Relaxed structures from a DFT study of Si substituting for Al at the coincidence interface of RhAl(110) with O-terminated α-quartz SiO2(0001)

They can include metastable forms and reference structures, such as a clean host or a free molecule. Learned potentials proposed many of the starting structures, and made any amorphous part.

A periodic cell (Al60O72Rh61Si31), relaxed in r2SCAN with the first 38 atoms held:
224
Lattice="0 8.4245 0 -14.8926 0 0 0.5693 0.2004 23.4122" pbc="T T T"
Al -10.177 3.389 0.026
Al -4.3 7.672 0.021
Rh -2.67 1.131 0.125
Al -13.15 7.569 0.123
Rh -14.691 1.071 0.217
Rh -8.863 1.084 0.192
Rh -11.723 1.167 0.22
Rh -5.828 1.233 0.186
Rh -11.788 5.259 0.218
Rh -14.634 5.407 0.199
Rh -8.808 5.444 0.193
Rh -5.75 5.397 0.224
Rh -2.781 5.425 0.198
Si -7.641 7.001 20.704
Si -2.621 7.114 20.727
Si -10.2 2.523 20.787
Si -0.187 2.791 20.788
Si -5.125 2.963 20.756
Si -12.622 6.789 20.821
O -1.437 8.027 21.31
O -3.936 3.695 21.536
O -11.61 2.44 21.59
O -14.025 6.661 21.62
O -8.972 6.839 21.62
O -6.437 7.47 21.654
O -1.427 2.673 21.831
O -6.325 2.757 21.832
O -9.073 2.814 21.922
O -14.063 3.468 21.922
O -3.625 6.866 21.979
O -11.574 7.216 22.04
Al -0.347 7.653 22.608
Al -12.498 3.417 22.828
Al -9.851 7.687 22.899
Al -3.614 3.521 23.243
Al -6.742 3.625 23.315
Al -0.682 3.595 23.274
Al -6.664 7.776 23.361
Al -1.288 1.242 2.144
Al -7.277 1.263 2.137
Al -4.256 1.271 2.083
Rh -2.769 3.341 2.113
Rh -14.691 3.366 2.133
Al -7.253 5.486 2.13
Al -1.296 5.473 2.116
Al -13.204 1.264 2.171
Al -10.225 1.252 2.175
Rh -11.706 3.349 2.189
Rh -8.719 3.377 2.162
Rh -5.758 3.373 2.158
Al -13.199 5.451 2.194
Al -10.23 5.48 2.168
Al -4.263 5.47 2.154
Rh -14.703 7.543 2.194
Rh -11.683 7.569 2.188
Rh -8.73 7.583 2.188
Rh -5.756 7.599 2.163
Rh -2.79 7.598 2.166
Al -13.202 3.364 4.221
Al -10.226 3.374 4.231
Al -7.232 3.378 4.228
Al -4.269 3.367 4.196
Al -1.28 3.366 4.188
Rh -2.777 5.465 4.244
Al -13.198 7.577 4.21
Al -7.254 7.59 4.223
Al -4.258 7.591 4.211
Al -1.302 7.574 4.223
Rh -14.69 1.262 4.26
Rh -11.705 1.27 4.292
Rh -8.732 1.289 4.283
Rh -5.756 1.272 4.257
Rh -2.78 1.278 4.252
Rh -14.696 5.467 4.278
Rh -11.705 5.478 4.288
Rh -8.726 5.48 4.281
Rh -5.757 5.493 4.268
Al -10.201 7.584 4.253
Rh -8.738 3.391 6.347
Rh -5.758 3.386 6.342
Rh -2.777 3.371 6.298
Rh -14.684 7.584 6.323
Rh -11.709 7.591 6.346
Rh -5.765 7.594 6.336
Rh -2.783 7.582 6.311
Al -13.194 1.247 6.355
Al -10.212 1.277 6.399
Al -7.238 1.274 6.392
Al -4.279 1.268 6.364
Al -1.287 1.261 6.354
Rh -14.659 3.372 6.351
Rh -11.733 3.383 6.378
Al -13.197 5.499 6.364
Al -10.217 5.484 6.393
Al -7.241 5.492 6.396
Al -4.266 5.482 6.367
Al -1.295 5.477 6.366
Rh -8.723 7.599 6.355
Rh -2.773 1.232 8.383
Rh -14.64 1.281 8.413
Rh -11.726 1.311 8.425
Al -1.318 3.346 8.375
Si -13.205 3.382 8.418
Al -7.257 3.381 8.447
Al -4.272 3.374 8.431
Rh -11.736 5.444 8.447
Rh -14.66 5.464 8.405
Rh -8.73 5.511 8.448
Rh -2.781 5.482 8.39
Al -10.241 7.597 8.438
Al -4.32 7.58 8.44
Al -1.232 7.597 8.422
Rh -8.732 1.272 8.458
Rh -5.754 1.266 8.457
Al -10.194 3.386 8.482
Rh -5.756 5.498 8.473
Al -13.21 7.583 8.466
Al -7.219 7.611 8.523
Rh 0.183 3.402 10.273
Rh -2.732 7.485 10.348
Rh -11.823 3.288 10.352
Rh -8.725 3.347 10.403
Rh -5.739 3.305 10.416
Rh -2.792 3.429 10.364
Rh -8.787 7.543 10.401
Rh -11.74 7.554 10.377
Rh 0.176 7.445 10.476
Rh -5.696 7.603 10.551
Al -4.083 1.223 10.692
Al -10.267 1.326 10.691
Rh -1.33 1.265 10.662
Al -7.261 5.576 10.661
Al -13.306 1.206 10.752
Al -1.315 5.391 10.814
Al -13.203 5.485 10.798
Al -10.193 5.468 10.761
Al -7.188 1.264 10.91
Al -4.248 5.517 10.872
O -9.851 0.321 12.119
O -12.639 4.48 12.18
O -7.081 4.645 12.181
O -4.081 1.413 12.541
O -13.384 1.476 12.47
O -10.37 5.65 12.504
O -7.583 1.45 12.633
Al -3.999 3.247 12.648
Al -1.768 7.453 12.563
O -4.583 5.087 12.681
O -1.418 5.632 12.69
O -5.471 7.606 12.798
O -0.222 8.005 13.06
Si -8.766 0.588 13.318
Si -11.479 4.8 13.3
Si -6.057 4.812 13.404
Si -4.505 0.177 13.525
Si -13.957 0.551 13.637
O -2.55 3.363 13.558
O -10.751 3.484 13.904
Si -1.624 4.59 13.942
O -8.162 7.634 13.915
O -5.447 3.33 13.983
O -2.999 7.81 13.982
O -12.745 8.082 14.245
O -0.227 4.003 14.492
O -12.208 5.525 14.548
O -9.542 1.282 14.561
O -6.778 5.514 14.657
O 0.279 1.401 14.847
O -4.927 0.936 14.899
O -2.312 5.505 15.095
Si -10.292 2.576 15.151
Si -7.714 6.763 15.181
Si -12.643 6.873 15.304
Si -5.353 2.417 15.383
Si -0.169 2.766 15.545
Si -2.78 6.986 15.467
O -11.613 2.211 16.013
O -6.801 2.413 16.029
O -9.058 6.334 15.983
O -14.087 6.708 16.021
O -4.212 6.957 16.146
O -1.627 2.566 16.208
O -9.259 3.297 16.182
O -6.78 7.546 16.247
O -4.23 3.067 16.337
O -11.547 7.187 16.439
O -1.636 7.682 16.355
O -14.009 3.153 16.693
Si -7.918 3.016 17.033
Si -10.086 6.966 17.07
Si -0.261 7.217 17.112
Si -5.447 7.343 17.128
Si -12.524 2.816 17.198
Si -2.847 2.925 17.188
O -7.403 4.409 17.646
O -9.601 8.414 17.585
O -11.925 4.193 17.78
O -5.147 0.318 17.871
O 0.282 8.493 17.941
O -2.544 4.305 17.974
O -0.541 5.995 18.122
O -5.566 6.145 18.192
O -2.984 1.737 18.265
O -8.109 1.983 18.254
O -12.596 1.73 18.389
O -10.179 6.011 18.379
Si -8.858 0.683 18.836
Si -6.464 4.969 18.836
Si -4.046 0.754 18.98
Si -11.101 4.846 18.997
Si -1.427 4.939 18.959
Si -13.615 0.684 19.056
O -5.543 3.788 19.42
O -0.461 3.774 19.544
O -3.3 7.838 19.456
O -7.825 8.071 19.496
O -10.191 3.739 19.718
O -12.715 7.945 19.714
O -9.901 1.147 19.991
O -7.357 5.556 20.035
O -12.136 5.433 20.111
O 0.428 1.424 20.216
O -4.717 1.479 20.238
O -2.11 5.673 20.207

A periodic cell (Al60O72Rh61Si31), relaxed in r2SCAN with the first 38 atoms held:
224
Lattice="0 8.4245 0 -14.8926 0 0 0.5693 0.2004 23.4122" pbc="T T T"
Al -10.177 3.389 0.026
Al -4.3 7.672 0.021
Rh -2.67 1.131 0.125
Al -13.15 7.569 0.123
Rh -14.691 1.071 0.217
Rh -8.863 1.084 0.192
Rh -11.723 1.167 0.22
Rh -5.828 1.233 0.186
Rh -11.788 5.259 0.218
Rh -14.634 5.407 0.199
Rh -8.808 5.444 0.193
Rh -5.75 5.397 0.224
Rh -2.781 5.425 0.198
Si -7.641 7.001 20.704
Si -2.621 7.114 20.727
Si -10.2 2.523 20.787
Si -0.187 2.791 20.788
Si -5.125 2.963 20.756
Si -12.622 6.789 20.821
O -1.437 8.027 21.31
O -3.936 3.695 21.536
O -11.61 2.44 21.59
O -14.025 6.661 21.62
O -8.972 6.839 21.62
O -6.437 7.47 21.654
O -1.427 2.673 21.831
O -6.325 2.757 21.832
O -9.073 2.814 21.922
O -14.063 3.468 21.922
O -3.625 6.866 21.979
O -11.574 7.216 22.04
Al -0.347 7.653 22.608
Al -12.498 3.417 22.828
Al -9.851 7.687 22.899
Al -3.614 3.521 23.243
Al -6.742 3.625 23.315
Al -0.682 3.595 23.274
Al -6.664 7.776 23.361
Al -1.288 1.239 2.144
Al -7.277 1.261 2.137
Al -4.256 1.269 2.083
Rh -2.77 3.34 2.113
Rh -14.692 3.365 2.134
Al -7.254 5.485 2.13
Al -1.297 5.472 2.116
Al -10.226 1.25 2.175
Al -13.204 1.26 2.171
Rh -11.707 3.347 2.189
Rh -8.719 3.376 2.161
Rh -5.758 3.372 2.158
Al -13.2 5.451 2.194
Al -10.231 5.479 2.167
Al -4.263 5.468 2.153
Rh -14.704 7.542 2.193
Rh -11.684 7.567 2.187
Rh -8.732 7.582 2.188
Rh -5.757 7.597 2.162
Rh -2.789 7.596 2.166
Al -13.202 3.361 4.217
Al -10.224 3.372 4.226
Al -7.234 3.376 4.229
Al -4.269 3.364 4.197
Al -1.285 3.363 4.184
Rh -2.778 5.464 4.244
Al -13.199 7.575 4.214
Al -7.255 7.588 4.221
Al -4.26 7.589 4.208
Al -1.298 7.572 4.227
Rh -14.691 1.251 4.26
Rh -11.706 1.258 4.291
Rh -8.733 1.285 4.282
Rh -5.757 1.27 4.256
Rh -2.781 1.274 4.252
Rh -14.698 5.473 4.278
Rh -11.706 5.484 4.288
Rh -8.728 5.479 4.279
Rh -5.758 5.491 4.267
Al -10.207 7.582 4.258
Rh -14.692 3.366 6.317
Rh -11.706 3.379 6.34
Rh -8.735 3.388 6.346
Rh -5.759 3.383 6.341
Rh -2.783 3.367 6.301
Rh -5.767 7.591 6.335
Rh -2.782 7.579 6.309
Al -13.194 1.279 6.358
Al -10.214 1.272 6.399
Al -7.24 1.272 6.391
Al -4.282 1.266 6.364
Al -1.287 1.253 6.357
Al -13.197 5.461 6.362
Al -10.218 5.484 6.392
Al -7.243 5.489 6.394
Al -4.268 5.478 6.367
Al -1.297 5.476 6.367
Rh -14.658 7.581 6.353
Rh -11.742 7.589 6.383
Rh -8.729 7.596 6.351
Rh -14.633 1.203 8.425
Rh -2.776 1.234 8.384
Rh -11.722 1.263 8.428
Al -1.294 3.34 8.369
Al -13.211 3.375 8.422
Al -7.26 3.379 8.444
Al -4.274 3.371 8.432
Rh -14.656 5.516 8.407
Rh -11.732 5.492 8.443
Rh -8.731 5.505 8.446
Rh -2.783 5.475 8.39
Al -10.213 7.595 8.439
Al -4.324 7.577 8.439
Al -1.273 7.59 8.419
Rh -8.732 1.271 8.456
Rh -5.757 1.263 8.457
Al -10.224 3.382 8.476
Rh -5.759 5.496 8.473
Si -13.222 7.575 8.464
Al -7.223 7.608 8.523
Rh 0.108 3.411 10.312
Rh -11.822 7.561 10.323
Rh -11.771 3.285 10.391
Rh -8.73 3.344 10.394
Rh -5.745 3.304 10.414
Rh -2.796 3.429 10.363
Rh -8.79 7.538 10.403
Rh -2.745 7.478 10.354
Rh 0.212 7.465 10.433
Rh -5.703 7.601 10.553
Al -4.091 1.228 10.692
Rh -1.341 1.249 10.67
Al -10.275 1.305 10.692
Al -7.268 5.566 10.659
Al -13.315 1.288 10.758
Al -13.228 5.413 10.786
Al -1.324 5.411 10.816
Al -10.204 5.476 10.753
Al -7.194 1.267 10.905
Al -4.258 5.512 10.872
O -9.856 0.31 12.12
O -12.644 4.476 12.202
O -7.089 4.647 12.185
O -4.086 1.417 12.542
O -13.383 1.485 12.483
O -10.392 5.683 12.491
O -7.591 1.451 12.627
Al -4.004 3.25 12.647
Al -1.762 7.471 12.567
O -4.59 5.088 12.68
O -1.418 5.648 12.69
O -5.474 7.608 12.797
O -0.214 8.006 13.071
Si -8.772 0.59 13.317
Si -11.478 4.819 13.304
Si -6.063 4.813 13.406
Si -4.508 0.179 13.525
O -2.548 3.373 13.546
Si -13.956 0.557 13.647
O -10.726 3.515 13.907
Si -1.624 4.6 13.937
O -8.164 7.64 13.921
O -5.451 3.332 13.985
O -3.001 7.817 13.983
O -12.74 8.096 14.259
O -0.23 4.01 14.491
O -9.548 1.293 14.555
O -12.204 5.537 14.558
O -6.782 5.516 14.659
O -4.933 0.938 14.899
O 0.275 1.407 14.853
Si -10.292 2.589 15.149
O -2.319 5.508 15.093
Si -7.718 6.766 15.184
Si -12.643 6.882 15.314
Si -5.358 2.418 15.384
Si -0.174 2.775 15.546
Si -2.783 6.989 15.466
O -11.622 2.228 15.999
O -6.806 2.412 16.03
O -9.064 6.335 15.984
O -14.089 6.713 16.024
O -4.216 6.96 16.143
O -1.633 2.575 16.204
O -9.263 3.295 16.193
O -4.236 3.069 16.339
O -6.785 7.545 16.252
O -1.641 7.682 16.357
O -11.551 7.194 16.453
O -14.016 3.162 16.696
Si -7.918 3.016 17.039
Si -10.087 6.969 17.075
Si -0.265 7.219 17.115
Si -5.449 7.344 17.13
Si -12.528 2.822 17.194
Si -2.852 2.928 17.189
O -7.401 4.411 17.646
O -9.597 8.417 17.587
O -11.927 4.194 17.783
O -5.148 0.318 17.872
O 0.275 8.494 17.947
O -2.55 4.306 17.977
O -0.545 5.994 18.122
O -5.564 6.145 18.194
O -2.985 1.737 18.262
O -8.105 1.985 18.261
O -12.596 1.726 18.377
O -10.178 6.012 18.383
Si -8.856 0.684 18.838
Si -6.463 4.97 18.838
Si -4.046 0.754 18.98
Si -11.101 4.847 18.999
Si -1.43 4.939 18.96
Si -13.614 0.684 19.054
O -5.542 3.787 19.42
O -0.463 3.773 19.544
O -3.299 7.839 19.456
O -7.823 8.071 19.497
O -10.191 3.739 19.718
O -12.715 7.945 19.714
O -9.9 1.146 19.993
O -7.356 5.555 20.036
O -12.135 5.432 20.113
O 0.434 1.426 20.217
O -4.716 1.479 20.239
O -2.11 5.673 20.209

A periodic cell (Al60O72Rh61Si31), relaxed in r2SCAN with the first 38 atoms held:
224
Lattice="0 8.4245 0 -14.8926 0 0 0.5693 0.2004 23.4122" pbc="T T T"
Al -10.177 3.389 0.026
Al -4.3 7.672 0.021
Rh -2.67 1.131 0.125
Al -13.15 7.569 0.123
Rh -14.691 1.071 0.217
Rh -8.863 1.084 0.192
Rh -11.723 1.167 0.22
Rh -5.828 1.233 0.186
Rh -11.788 5.259 0.218
Rh -14.634 5.407 0.199
Rh -8.808 5.444 0.193
Rh -5.75 5.397 0.224
Rh -2.781 5.425 0.198
Si -7.641 7.001 20.704
Si -2.621 7.114 20.727
Si -10.2 2.523 20.787
Si -0.187 2.791 20.788
Si -5.125 2.963 20.756
Si -12.622 6.789 20.821
O -1.437 8.027 21.31
O -3.936 3.695 21.536
O -11.61 2.44 21.59
O -14.025 6.661 21.62
O -8.972 6.839 21.62
O -6.437 7.47 21.654
O -1.427 2.673 21.831
O -6.325 2.757 21.832
O -9.073 2.814 21.922
O -14.063 3.468 21.922
O -3.625 6.866 21.979
O -11.574 7.216 22.04
Al -0.347 7.653 22.608
Al -12.498 3.417 22.828
Al -9.851 7.687 22.899
Al -3.614 3.521 23.243
Al -6.742 3.625 23.315
Al -0.682 3.595 23.274
Al -6.664 7.776 23.361
Al -1.287 1.241 2.145
Al -7.278 1.261 2.136
Al -4.254 1.27 2.082
Rh -2.769 3.341 2.113
Rh -14.692 3.365 2.131
Al -7.254 5.486 2.129
Al -1.296 5.472 2.117
Al -13.205 1.261 2.171
Al -10.228 1.251 2.175
Rh -11.708 3.348 2.187
Rh -8.719 3.377 2.163
Rh -5.758 3.373 2.161
Al -13.2 5.451 2.195
Al -10.233 5.48 2.168
Al -4.262 5.47 2.153
Rh -14.704 7.542 2.192
Rh -11.683 7.567 2.187
Rh -8.731 7.583 2.19
Rh -5.757 7.598 2.164
Rh -2.79 7.597 2.167
Al -13.202 3.362 4.221
Al -10.229 3.373 4.226
Al -7.233 3.378 4.225
Al -4.266 3.366 4.197
Al -1.282 3.365 4.185
Rh -2.779 5.465 4.245
Al -13.2 7.575 4.213
Al -7.256 7.589 4.223
Al -4.26 7.59 4.214
Al -1.299 7.573 4.224
Rh -14.69 1.255 4.258
Rh -11.707 1.263 4.289
Rh -8.733 1.284 4.285
Rh -5.756 1.267 4.26
Rh -2.782 1.275 4.252
Rh -14.696 5.47 4.275
Rh -11.707 5.481 4.286
Rh -8.728 5.482 4.282
Rh -5.757 5.495 4.271
Al -10.201 7.582 4.26
Rh -14.689 3.369 6.315
Rh -11.706 3.381 6.342
Rh -8.735 3.39 6.348
Rh -5.757 3.383 6.346
Rh -2.783 3.369 6.301
Rh -14.683 7.582 6.325
Rh -11.709 7.589 6.342
Rh -2.789 7.58 6.31
Al -13.195 1.263 6.378
Al -10.213 1.271 6.398
Al -7.241 1.289 6.365
Al -4.28 1.264 6.363
Al -1.288 1.257 6.355
Al -13.2 5.479 6.387
Al -10.218 5.486 6.391
Al -7.243 5.475 6.372
Al -4.267 5.481 6.367
Al -1.296 5.475 6.37
Rh -8.699 7.597 6.388
Rh -5.792 7.593 6.369
Rh -14.669 1.249 8.428
Rh -8.698 1.243 8.441
Rh -5.788 1.226 8.448
Rh -2.784 1.233 8.384
Rh -11.697 1.284 8.434
Al -1.289 3.345 8.38
Al -13.209 3.377 8.432
Al -7.258 3.381 8.435
Al -4.269 3.369 8.42
Rh -8.704 5.533 8.437
Rh -2.796 5.477 8.39
Rh 0.205 5.485 8.425
Al -10.266 7.596 8.442
Al -4.298 7.578 8.432
Al -1.238 7.593 8.434
Al -10.215 3.38 8.473
Rh -11.702 5.47 8.457
Rh -5.789 5.534 8.463
Al -13.212 7.579 8.477
Si -7.205 7.605 8.535
Rh 0.121 3.406 10.341
Rh -2.752 7.481 10.349
Rh -8.71 7.564 10.349
Rh -11.758 3.28 10.399
Rh -8.721 3.346 10.379
Rh -5.728 3.318 10.384
Rh -2.803 3.43 10.363
Rh -11.741 7.562 10.392
Rh 0.18 7.446 10.502
Rh -5.743 7.604 10.511
Al -13.292 1.243 10.718
Al -4.096 1.226 10.683
Al -10.241 1.308 10.69
Rh -1.357 1.257 10.675
Al -10.174 5.49 10.746
Al -7.265 5.532 10.68
Al -13.201 5.446 10.759
Al -1.329 5.399 10.826
Al -7.174 1.318 10.936
Al -4.261 5.522 10.872
O -9.801 0.298 12.105
O -12.621 4.49 12.174
O -7.118 4.661 12.226
O -13.399 1.495 12.443
O -4.096 1.419 12.532
O -10.361 5.683 12.487
Al -4.004 3.253 12.644
Al -1.774 7.466 12.56
O -7.555 1.455 12.66
O -4.601 5.087 12.676
O -1.438 5.646 12.7
O -5.469 7.608 12.765
O -0.204 7.999 13.022
Si -8.745 0.587 13.324
Si -11.464 4.828 13.288
Si -6.065 4.814 13.421
Si -4.515 0.178 13.511
Si -13.961 0.566 13.612
O -2.558 3.368 13.559
O -10.73 3.521 13.906
Si -1.638 4.599 13.946
O -8.144 7.639 13.934
O -5.448 3.332 13.989
O -3.005 7.817 13.979
O -12.745 8.115 14.24
O -9.547 1.294 14.543
O -0.238 4.018 14.496
O -12.201 5.558 14.529
O -6.759 5.522 14.686
O 0.247 1.408 14.81
O -4.944 0.929 14.887
Si -10.287 2.59 15.141
O -2.334 5.507 15.101
Si -7.711 6.764 15.2
Si -12.642 6.898 15.292
Si -5.357 2.411 15.382
Si -0.179 2.768 15.533
Si -2.789 6.993 15.466
O -11.612 2.221 15.996
O -6.804 2.409 16.031
O -9.064 6.333 15.985
O -14.086 6.725 16.008
O -4.219 6.972 16.148
O -1.631 2.567 16.206
O -9.257 3.297 16.184
O -4.233 3.053 16.338
O -6.791 7.55 16.274
O -1.638 7.684 16.348
O -11.548 7.205 16.433
O -14.01 3.137 16.678
Si -7.916 3.016 17.036
Si -10.092 6.971 17.07
Si -0.263 7.217 17.105
Si -5.449 7.348 17.14
Si -12.524 2.811 17.187
Si -2.85 2.922 17.19
O -7.399 4.41 17.645
O -9.601 8.416 17.587
O -11.936 4.187 17.781
O -5.149 0.323 17.88
O 0.275 8.488 17.945
O -2.55 4.302 17.975
O -0.543 5.986 18.105
O -5.558 6.144 18.199
O -2.98 1.735 18.268
O -8.108 1.985 18.258
O -12.594 1.718 18.372
O -10.193 6.011 18.375
Si -8.857 0.683 18.837
Si -6.462 4.969 18.838
Si -4.043 0.755 18.985
Si -11.108 4.843 18.996
Si -1.428 4.938 18.954
Si -13.615 0.681 19.052
O -5.543 3.785 19.419
O -0.462 3.774 19.543
O -3.3 7.837 19.456
O -7.824 8.07 19.496
O -10.195 3.738 19.716
O -12.715 7.944 19.713
O -9.9 1.146 19.993
O -7.357 5.555 20.036
O -12.139 5.43 20.112
O 0.434 1.427 20.213
O -4.713 1.478 20.244
O -2.105 5.676 20.202

A slab (Al60O72Rh61Si31, net moment 0.1 μB), relaxed in r2SCAN with the first 38 atoms held:
224
Lattice="0 8.4245 0 -14.8926 0 0 0 0 36.87" pbc="T T F"
Si -5.125 2.963 15.341
Si -7.641 7.001 15.289
Si -2.621 7.114 15.312
Si -10.2 2.523 15.372
Si -0.187 2.791 15.373
Si -12.622 6.789 15.406
O -1.437 8.027 15.895
O -3.936 3.695 16.121
O -11.61 2.44 16.175
O -14.025 6.661 16.205
O -8.972 6.839 16.205
O -6.437 7.47 16.239
O -1.427 2.673 16.416
O -6.325 2.757 16.416
O -9.073 2.814 16.507
O -14.063 3.468 16.507
O -3.625 6.866 16.564
O -11.574 7.216 16.624
Al -0.347 7.653 17.193
Al -12.498 3.417 17.413
Al -9.851 7.687 17.483
Al -3.614 3.521 17.828
Al -6.742 3.625 17.899
Al -0.682 3.595 17.859
Al -6.664 7.776 17.946
Al -9.608 3.59 18.023
Al -3.731 7.873 18.018
Rh -2.101 1.332 18.122
Al -12.581 7.77 18.12
Rh -14.122 1.272 18.214
Rh -8.294 1.284 18.189
Rh -11.154 1.368 18.217
Rh -5.258 1.433 18.183
Rh -11.219 5.459 18.215
Rh -14.065 5.607 18.196
Rh -8.239 5.644 18.19
Rh -5.18 5.597 18.221
Rh -2.212 5.625 18.195
O -2.745 1.039 6.499
O -8.438 1.5 6.644
O -6.131 5.412 6.629
O -11.153 5.582 6.605
O -4.098 1.055 6.68
O -13.622 1.514 6.814
O -1.945 4.703 6.778
O -10.153 6.41 7.566
O -5.231 6.357 7.579
O -12.612 2.354 7.748
O -7.537 2.225 7.769
Si -8.526 0.998 8.179
Si -3.428 1.28 8.244
Si -11.075 5.22 8.179
Si -6.108 5.152 8.225
Si -2.045 4.265 8.332
Si -13.466 1.125 8.381
O -2.779 2.788 8.407
O -10.4 3.882 8.715
O -7.963 8.017 8.657
O -12.764 8.186 8.82
O -2.747 8.323 8.808
O -5.371 3.911 8.884
O -9.788 1.352 9.117
O -0.624 3.975 9.096
O -2.641 5.587 9.11
O -4.756 1.389 9.216
O -7.346 5.527 9.181
O -12.264 5.625 9.188
O -14.658 1.447 9.413
Si -10.3 2.715 9.815
Si -7.878 6.907 9.821
Si -2.874 7.042 9.807
Si -12.75 6.987 9.906
Si -5.293 2.707 9.956
Si -0.333 2.79 10.139
O -11.738 2.402 10.496
O -9.327 6.582 10.475
O -14.213 6.783 10.52
O -4.344 6.967 10.496
O -6.757 2.419 10.593
O -1.68 2.394 10.929
O -9.27 3.175 10.968
O -1.808 7.323 11.014
O -6.887 7.452 10.974
O -4.26 3.16 11.121
O -11.749 7.338 11.129
O -14.117 3.273 11.21
Si -5.421 7.316 11.644
Si -12.655 2.884 11.742
Si -7.828 2.985 11.664
Si -10.259 7.104 11.69
Si -0.36 7.159 11.69
Si -2.862 2.931 11.886
O -9.689 0.086 12.223
O -7.354 4.411 12.237
O -5.077 0.29 12.392
O -12.022 4.199 12.415
O -14.748 0.049 12.515
O -2.445 4.347 12.542
O -12.723 1.697 12.839
O -0.383 5.97 12.782
O -5.463 6.132 12.751
O -7.977 1.951 12.9
O -10.267 6.045 12.926
O -3.005 1.811 13.031
Si -8.833 0.705 13.44
Si -6.4 4.995 13.406
Si -13.698 0.651 13.589
Si -4.081 0.746 13.585
Si -11.129 4.848 13.581
Si -1.36 4.96 13.558
O -5.506 3.807 14.016
O -0.426 3.776 14.144
O -3.325 7.839 14.069
O -7.842 8.046 14.074
O -10.203 3.737 14.289
O -12.767 7.931 14.273
O -9.878 1.15 14.602
O -7.311 5.573 14.606
O -12.121 5.423 14.739
O -14.468 1.421 14.796
O -4.811 1.446 14.835
O -2.077 5.683 14.799
Al -0.717 1.443 20.144
Al -6.706 1.459 20.13
Al -3.683 1.471 20.079
Rh -2.197 3.542 20.12
Rh -14.127 3.568 20.139
Al -6.684 5.682 20.121
Al -3.688 5.668 20.149
Al -0.727 5.674 20.115
Al -9.662 1.449 20.169
Al -12.64 1.462 20.168
Rh -11.145 3.546 20.186
Rh -8.15 3.574 20.152
Rh -5.183 3.57 20.155
Al -12.634 5.651 20.191
Al -9.666 5.678 20.159
Rh -14.135 7.744 20.196
Rh -11.121 7.768 20.185
Rh -8.163 7.779 20.18
Rh -5.184 7.796 20.158
Rh -2.218 7.8 20.174
Rh -5.18 1.467 22.249
Al -12.64 3.562 22.229
Al -9.656 3.568 22.219
Al -6.664 3.572 22.216
Al -3.693 3.566 22.205
Al -0.711 3.566 22.201
Al -12.635 7.778 22.225
Al -9.638 7.781 22.241
Al -6.684 7.788 22.215
Al -3.686 7.792 22.213
Al -0.727 7.779 22.236
Rh -14.124 1.457 22.268
Rh -11.147 1.462 22.287
Rh -8.165 1.481 22.265
Rh -2.208 1.481 22.267
Rh -14.131 5.675 22.282
Rh -11.141 5.677 22.276
Rh -8.159 5.673 22.266
Rh -5.185 5.689 22.253
Rh -2.204 5.668 22.254
Al -6.667 1.472 24.347
Rh -14.123 3.575 24.348
Rh -11.135 3.58 24.342
Rh -8.162 3.576 24.343
Rh -5.191 3.58 24.327
Rh -2.208 3.582 24.345
Al -6.68 5.684 24.349
Al -3.699 5.683 24.341
Rh -11.138 7.788 24.347
Rh -8.16 7.796 24.345
Rh -5.189 7.791 24.332
Rh -2.21 7.789 24.348
Al -12.647 1.468 24.381
Al -9.652 1.472 24.362
Al -3.687 1.472 24.364
Al -0.722 1.471 24.367
Al -12.631 5.682 24.357
Al -9.642 5.682 24.357
Al -0.721 5.681 24.371
Rh -14.124 7.79 24.36
Rh -11.137 1.471 26.422
Rh -8.16 1.473 26.413
Rh -5.19 1.472 26.412
Al -12.594 3.573 26.444
Al -3.734 3.573 26.436
Rh -14.101 5.679 26.424
Rh -11.128 5.686 26.416
Rh -8.161 5.685 26.416
Rh -5.197 5.685 26.405
Rh -2.231 5.682 26.418
Rh -14.132 1.48 26.465
Rh -2.2 1.475 26.459
Al -9.644 3.578 26.48
Al -6.681 3.579 26.473
Al -0.72 3.566 26.473
Al -12.603 7.794 26.463
Al -9.644 7.79 26.48
Al -6.68 7.791 26.476
Al -3.728 7.794 26.453
Al -0.719 7.805 26.485
Rh -11.142 3.561 28.472
Rh -8.16 3.575 28.471
Rh -5.185 3.563 28.464
Rh -14.098 3.668 28.493
Rh -2.234 3.669 28.487
Al -0.72 5.691 28.545
Rh -14.089 7.693 28.489
Rh -2.244 7.691 28.485
Rh -11.129 7.803 28.477
Rh -8.163 7.79 28.472
Rh -5.198 7.804 28.468
Al -12.707 1.463 28.625
Al -9.64 1.474 28.63
Al -6.682 1.473 28.63
Al -3.625 1.465 28.621
Al -9.647 5.679 28.634
Al -6.676 5.681 28.631
Al -12.555 5.685 28.655
Al -3.776 5.687 28.651
Rh -0.723 1.454 28.919
Si -0.722 3.298 30.196
Al -0.723 7.992 30.338
